Relaxed surfaces of La3Nb8O24 (C2/m)

Miller indices refer to the conventional cell with roughly a = 15.9 Å, b = 8.0 Å, c = 9.0 Å, beta = 116.3°. A slab's termination, or an adsorbate's site, needn't be the most stable one. Unless it was free, the lattice is the bulk crystal's, which may come from another functional.

A (40-1) slab with N added as an adsorbate (6 La, 1 N, 16 Nb and 48 O atoms), relaxed in RPBE with the first 40 atoms held:
71
Lattice="7.9232 0 0 3.9616 16.1139 0 0 0 23.6573" pbc="T T F"
O 1.757 6.273 6.491
O 6.167 6.273 6.491
O 6.172 9.851 6.49
O 9.675 9.851 6.49
La 7.923 8.056 6.736
Nb 2.007 5.873 8.209
Nb 5.917 5.873 8.209
Nb 5.922 10.242 8.21
Nb 9.924 10.242 8.21
O 2.05 3.946 8.292
O 5.873 3.946 8.292
O 5.909 12.176 8.306
O 9.937 12.176 8.306
O 2.014 0.011 8.435
O 5.91 0.011 8.435
O 7.923 2.006 8.376
O 3.962 14.167 8.362
O 3.962 1.883 8.52
O 7.923 14.214 8.5
O 7.923 6.06 8.644
O 3.962 6.242 8.607
O 6.212 8.064 8.639
O 9.634 8.064 8.639
O 3.962 9.893 8.609
O 7.923 10.056 8.646
Nb 1.942 1.993 8.721
Nb 5.981 1.993 8.721
Nb 5.898 14.125 8.718
Nb 9.948 14.125 8.718
La 3.962 0.004 10.549
O 1.983 6.281 10.547
O 5.94 6.281 10.547
La 7.923 8.063 10.488
O 6.013 14.221 10.547
O 9.834 14.221 10.547
O 2.051 1.902 10.551
O 5.872 1.902 10.551
La 3.962 8.06 10.61
O 5.945 9.841 10.551
O 9.901 9.841 10.551
N 3.962 10.227 12.112
O 2.372 0.064 12.424
O 5.551 0.064 12.424
Nb 1.978 6.041 12.361
Nb 5.945 6.041 12.361
Nb 5.923 10.062 12.41
Nb 9.924 10.062 12.41
O 7.923 9.942 12.522
O 7.923 1.795 12.612
O 3.962 6.002 12.6
O 7.923 6.23 12.606
O 2.109 8.045 12.626
O 5.814 8.045 12.626
O 7.923 14.089 12.606
O 3.962 14.343 12.592
Nb 1.972 2.201 12.717
O 3.962 2.208 12.675
Nb 5.951 2.201 12.717
Nb 5.938 13.917 12.702
Nb 9.908 13.917 12.702
O 1.842 4.101 12.771
O 6.081 4.101 12.771
O 5.955 12.075 12.822
O 9.892 12.075 12.822
O 3.962 10.112 13.56
La 3.962 0.017 14.259
La 7.923 0.008 14.252
O 1.94 1.599 14.51
O 5.983 1.599 14.51
O 5.913 14.564 14.485
O 9.933 14.564 14.485

A (40-1) slab with N added as an adsorbate (6 La, 1 N, 16 Nb and 48 O atoms), relaxed in RPBE with the first 40 atoms held:
71
Lattice="7.9232 0 0 3.9616 16.1139 0 0 0 23.6573" pbc="T T F"
O 1.757 6.273 6.491
O 6.167 6.273 6.491
O 6.172 9.851 6.49
O 9.675 9.851 6.49
La 7.923 8.056 6.736
Nb 2.007 5.873 8.209
Nb 5.917 5.873 8.209
Nb 5.922 10.242 8.21
Nb 9.924 10.242 8.21
O 2.05 3.946 8.292
O 5.873 3.946 8.292
O 5.909 12.176 8.306
O 9.937 12.176 8.306
O 2.014 0.011 8.435
O 5.91 0.011 8.435
O 7.923 2.006 8.376
O 3.962 14.167 8.362
O 3.962 1.883 8.52
O 7.923 14.214 8.5
O 7.923 6.06 8.644
O 3.962 6.242 8.607
O 6.212 8.064 8.639
O 9.634 8.064 8.639
O 3.962 9.893 8.609
O 7.923 10.056 8.646
Nb 1.942 1.993 8.721
Nb 5.981 1.993 8.721
Nb 5.898 14.125 8.718
Nb 9.948 14.125 8.718
La 3.962 0.004 10.549
O 1.983 6.281 10.547
O 5.94 6.281 10.547
La 7.923 8.063 10.488
O 6.013 14.221 10.547
O 9.834 14.221 10.547
O 2.051 1.902 10.551
O 5.872 1.902 10.551
La 3.962 8.06 10.61
O 5.945 9.841 10.551
O 9.901 9.841 10.551
N 6.176 4.019 12.084
O 2.405 0.032 12.439
O 5.562 0.038 12.407
Nb 1.965 6.032 12.365
Nb 5.952 5.978 12.398
Nb 5.953 10.078 12.364
Nb 9.913 10.091 12.361
O 3.952 6.093 12.62
O 7.955 6.249 12.629
O 2.045 8.084 12.603
O 5.891 8.115 12.597
O 3.96 10.02 12.575
O 7.932 10.038 12.63
O 7.933 14.008 12.617
O 3.966 14.356 12.624
O 7.948 1.73 12.66
Nb 1.972 2.175 12.743
O 3.965 2.163 12.724
Nb 5.957 2.171 12.7
O 1.867 4.094 12.748
Nb 5.936 13.941 12.74
Nb 9.916 13.938 12.707
O 9.992 12.047 12.769
O 5.864 12.053 12.806
O 6.101 4.2 13.573
La 3.996 0.047 14.301
La 7.882 0.036 14.346
O 1.952 1.592 14.537
O 5.93 14.53 14.516
O 9.92 14.52 14.496
O 5.987 1.458 14.571

A (40-1) slab with N added as an adsorbate (6 La, 1 N, 16 Nb and 48 O atoms), relaxed in RPBE with the first 40 atoms held:
71
Lattice="7.9232 0 0 3.9616 16.1139 0 0 0 23.6573" pbc="T T F"
O 1.757 6.273 6.491
O 6.167 6.273 6.491
O 6.172 9.851 6.49
O 9.675 9.851 6.49
La 7.923 8.056 6.736
Nb 2.007 5.873 8.209
Nb 5.917 5.873 8.209
Nb 5.922 10.242 8.21
Nb 9.924 10.242 8.21
O 2.05 3.946 8.292
O 5.873 3.946 8.292
O 5.909 12.176 8.306
O 9.937 12.176 8.306
O 2.014 0.011 8.435
O 5.91 0.011 8.435
O 7.923 2.006 8.376
O 3.962 14.167 8.362
O 3.962 1.883 8.52
O 7.923 14.214 8.5
O 7.923 6.06 8.644
O 3.962 6.242 8.607
O 6.212 8.064 8.639
O 9.634 8.064 8.639
O 3.962 9.893 8.609
O 7.923 10.056 8.646
Nb 1.942 1.993 8.721
Nb 5.981 1.993 8.721
Nb 5.898 14.125 8.718
Nb 9.948 14.125 8.718
La 3.962 0.004 10.549
O 1.983 6.281 10.547
O 5.94 6.281 10.547
La 7.923 8.063 10.488
O 6.013 14.221 10.547
O 9.834 14.221 10.547
O 2.051 1.902 10.551
O 5.872 1.902 10.551
La 3.962 8.06 10.61
O 5.945 9.841 10.551
O 9.901 9.841 10.551
O 1.43 4.072 11.891
O 5.506 0.004 12.434
Nb 1.983 6.002 12.404
Nb 5.97 6.047 12.364
Nb 5.928 10.1 12.363
Nb 9.894 10.069 12.368
O 6.361 16.055 12.423
O 7.885 1.703 12.624
O 3.933 2.168 12.639
O 3.947 6.029 12.593
O 7.875 6.288 12.618
O 2.048 8.054 12.606
O 5.828 8.054 12.611
O 3.954 9.99 12.59
O 7.912 9.983 12.642
O 3.958 14.327 12.623
Nb 5.973 2.19 12.713
Nb 1.975 2.278 12.715
O 5.857 12.023 12.734
O 7.93 13.923 12.662
Nb 9.908 13.921 12.735
Nb 5.944 13.953 12.716
O 6.064 4.089 12.766
O 9.994 12.013 12.782
N 1.721 4.14 13.385
La 0.027 0.02 14.295
La 3.934 0.028 14.278
O 1.933 1.492 14.508
O 5.942 1.593 14.499
O 5.914 14.509 14.516
O 9.932 14.523 14.511

A (40-1) slab (6 La, 16 Nb and 48 O atoms), relaxed in RPBE with the first 40 atoms held:
70
Lattice="7.9232 0 0 3.9616 16.1139 0 0 0 23.6573" pbc="T T F"
O 1.757 6.273 6.491
O 6.167 6.273 6.491
O 6.172 9.851 6.49
O 9.675 9.851 6.49
La 7.923 8.056 6.736
Nb 2.007 5.873 8.209
Nb 5.917 5.873 8.209
Nb 5.922 10.242 8.21
Nb 9.924 10.242 8.21
O 2.05 3.946 8.292
O 5.873 3.946 8.292
O 5.909 12.176 8.306
O 9.937 12.176 8.306
O 2.014 0.011 8.435
O 5.91 0.011 8.435
O 7.923 2.006 8.376
O 3.962 14.167 8.362
O 3.962 1.883 8.52
O 7.923 14.214 8.5
O 7.923 6.06 8.644
O 3.962 6.242 8.607
O 6.212 8.064 8.639
O 9.634 8.064 8.639
O 3.962 9.893 8.609
O 7.923 10.056 8.646
Nb 1.942 1.993 8.721
Nb 5.981 1.993 8.721
Nb 5.898 14.125 8.718
Nb 9.948 14.125 8.718
La 3.962 0.004 10.549
O 1.983 6.281 10.547
O 5.94 6.281 10.547
La 7.923 8.063 10.488
O 6.013 14.221 10.547
O 9.834 14.221 10.547
O 2.051 1.902 10.551
O 5.872 1.902 10.551
La 3.962 8.06 10.61
O 5.945 9.841 10.551
O 9.901 9.841 10.551
O 2.381 -0.001 12.418
O 5.542 -0.001 12.418
Nb 1.971 6.036 12.361
Nb 5.952 6.036 12.361
Nb 5.944 10.075 12.367
Nb 9.903 10.075 12.367
O 7.923 1.785 12.608
O 3.962 6.07 12.607
O 7.923 6.151 12.614
O 2.005 8.054 12.616
O 5.918 8.054 12.616
O 3.962 9.966 12.593
O 7.923 10.028 12.638
O 3.962 14.32 12.609
O 3.962 2.147 12.658
Nb 1.974 2.19 12.699
Nb 5.949 2.19 12.699
Nb 5.937 13.92 12.7
Nb 9.91 13.92 12.7
O 7.923 13.96 12.658
O 1.885 4.085 12.768
O 6.038 4.085 12.768
O 5.848 12.024 12.775
O 9.999 12.024 12.775
La 3.962 0 14.263
La 3.962 16.111 14.254
O 1.947 1.568 14.493
O 5.976 1.568 14.493
O 5.909 14.542 14.494
O 9.937 14.542 14.494
